Relaxed surfaces of NiCrTe4 (C2/m)

Miller indices refer to the conventional cell with roughly a = 13.2 Å, b = 3.9 Å, c = 6.7 Å, beta = 119.5°. A slab's termination, or an adsorbate's site, needn't be the most stable one. Unless it was free, the lattice is the bulk crystal's, which may come from another functional.

A (100) slab (4 Cr, 4 Ni and 16 Te atoms), relaxed in r2SCAN+rVV10:
24
Lattice="3.8571 0 0 0 13.4235 0 0 0 22.8938" pbc="T T F"
Te 1.929 5.669 7.088
Te 1.929 12.381 7.088
Te 0 2.507 7.279
Te 0 9.218 7.279
Cr 0 0.133 8.562
Ni 1.929 3.536 8.643
Cr 0 6.845 8.562
Ni 1.929 10.248 8.643
Te 1.929 1.323 10.024
Te 0 4.571 9.996
Te 1.929 8.034 10.024
Te 0 11.282 9.996
Te 0 2.632 12.87
Te 1.929 6.096 12.898
Te 0 9.344 12.87
Te 1.929 12.808 12.898
Ni 0 0.419 14.251
Cr 1.929 3.822 14.332
Ni 0 7.13 14.251
Cr 1.929 10.534 14.332
Te 1.929 1.449 15.615
Te 1.929 8.16 15.615
Te 0 4.998 15.805
Te 0 11.709 15.805
